Relaxed structures: GaSb/In0.5625Al0.0625Ga0.375As on GaSb(001)

Each layer is strained to the substrate's lattice, and an alloy is one quasirandom cell.

Bulk In0.5625Al0.0625Ga0.375As, strained in its (001) plane (1 Al, 16 As, 6 Ga and 9 In atoms), relaxed in r2SCAN+rVV10:
32
Lattice="8.6394 0 0 0 8.6394 0 0 0 11.336" pbc="T T T"
Al 4.356 4.286 0.644
In 4.356 0.04 0.666
In 8.6 0.045 0.667
In 8.604 4.286 0.652
As 2.263 4.321 1.974
As 6.379 4.211 2.092
As 2.158 8.636 2.131
As 6.477 0.111 2.247
In 2.175 2.218 3.56
Ga 6.458 2.221 3.571
In 2.178 6.419 3.568
In 6.462 6.424 3.575
As 4.424 2.258 4.987
As 8.531 2.27 4.956
As 0.002 6.371 5.069
As 4.318 6.378 5.102
In 4.356 0.033 6.431
In 8.6 0.036 6.426
Ga 4.357 4.282 6.425
Ga 8.602 4.284 6.414
As 2.159 4.21 7.69
As 6.481 4.317 7.801
As 2.168 0.102 7.872
As 6.468 8.634 7.982
Ga 2.179 2.206 9.161
Ga 6.465 2.203 9.185
In 2.18 6.426 9.186
Ga 6.464 6.431 9.205
As 0.005 2.174 10.436
As 4.32 2.267 10.52
As 8.534 6.477 10.549
As 4.431 6.377 10.633

A superlattice of the two layers (2 Al, 24 As, 31 Ga, 15 In and 24 Sb atoms), relaxed in r2SCAN:
96
Lattice="8.6394 0 0 0 8.6394 0 0 0 35.345" pbc="T T T"
Ga 4.337 0.014 0.82
Ga 8.621 0.014 0.768
Ga 4.338 4.304 0.822
Ga 8.62 4.303 0.802
Sb 2.147 0.02 2.293
Sb 2.154 4.298 2.305
Sb 6.485 4.32 2.346
Sb 6.492 8.638 2.332
Ga 2.155 2.157 3.84
Ga 6.486 2.156 3.847
Ga 2.156 6.481 3.8
Ga 6.486 6.481 3.849
Sb 4.31 6.482 5.344
Sb 0.003 2.159 5.364
Sb 4.319 2.158 5.356
Sb 0.013 6.48 5.352
Ga 0.004 4.322 6.873
Ga 4.318 4.322 6.872
Ga 0.004 8.637 6.874
Ga 4.317 8.637 6.872
Sb 2.16 0.001 8.394
Sb 6.481 -0.001 8.389
Sb 2.158 4.32 8.396
Sb 6.483 4.322 8.391
Ga 2.157 2.159 9.914
Ga 6.486 2.159 9.913
Ga 2.157 6.482 9.911
Ga 6.486 6.482 9.91
Sb 0.003 2.152 11.445
Sb 4.32 2.162 11.425
Sb 0.002 6.489 11.438
Sb 4.321 6.479 11.417
Ga 0.004 4.325 12.949
Ga 4.318 4.325 12.939
Ga 4.318 8.637 12.933
Ga 0.003 8.636 12.986
Sb 2.165 4.333 14.468
Sb 6.477 4.326 14.455
Sb 2.187 8.629 14.487
Sb 6.455 8.638 14.474
Ga 2.188 2.169 15.978
Ga 6.455 2.17 15.976
Ga 2.188 6.474 16.029
Ga 6.456 6.475 15.991
Sb 0.001 2.139 17.433
Sb 4.322 2.236 17.528
Sb 8.623 6.507 17.479
Sb 4.343 6.408 17.573
In 8.616 4.302 19.146
In 4.341 0.024 19.22
In 8.613 0.027 19.233
Al 4.338 4.299 19.184
As 2.25 4.319 20.513
As 6.388 4.233 20.597
As 2.16 8.637 20.7
As 6.474 0.102 20.782
In 2.171 2.223 22.105
Ga 6.459 2.232 22.082
In 2.175 6.413 22.114
In 6.463 6.425 22.117
As 4.43 2.262 23.507
As 8.523 2.273 23.479
As -0.001 6.369 23.604
As 4.319 6.376 23.633
Ga 4.359 4.279 24.946
Ga 8.597 4.281 24.936
In 4.357 0.037 24.953
In 8.596 0.038 24.95
As 2.158 4.209 26.2
As 6.479 4.313 26.312
As 2.166 0.103 26.392
As 6.466 8.631 26.502
Ga 2.178 2.214 27.672
Ga 6.464 2.206 27.692
In 2.18 6.419 27.699
Ga 6.465 6.418 27.714
As 0.002 2.187 28.936
As 4.32 2.276 29.019
As 4.434 6.362 29.137
As 8.531 6.459 29.057
In 4.359 0.04 30.466
In 8.594 0.047 30.47
Al 4.358 4.279 30.497
In 8.599 4.279 30.516
As 2.267 4.315 31.831
As 2.158 8.637 31.901
As 6.474 0.118 32.033
As 6.372 4.199 31.964
In 2.18 2.176 33.371
Ga 6.453 2.177 33.416
In 2.183 6.457 33.366
In 6.457 6.461 33.374
As 4.405 2.158 34.836
As 8.549 2.178 34.784
As 0.001 6.461 34.853
As 4.319 6.48 34.905
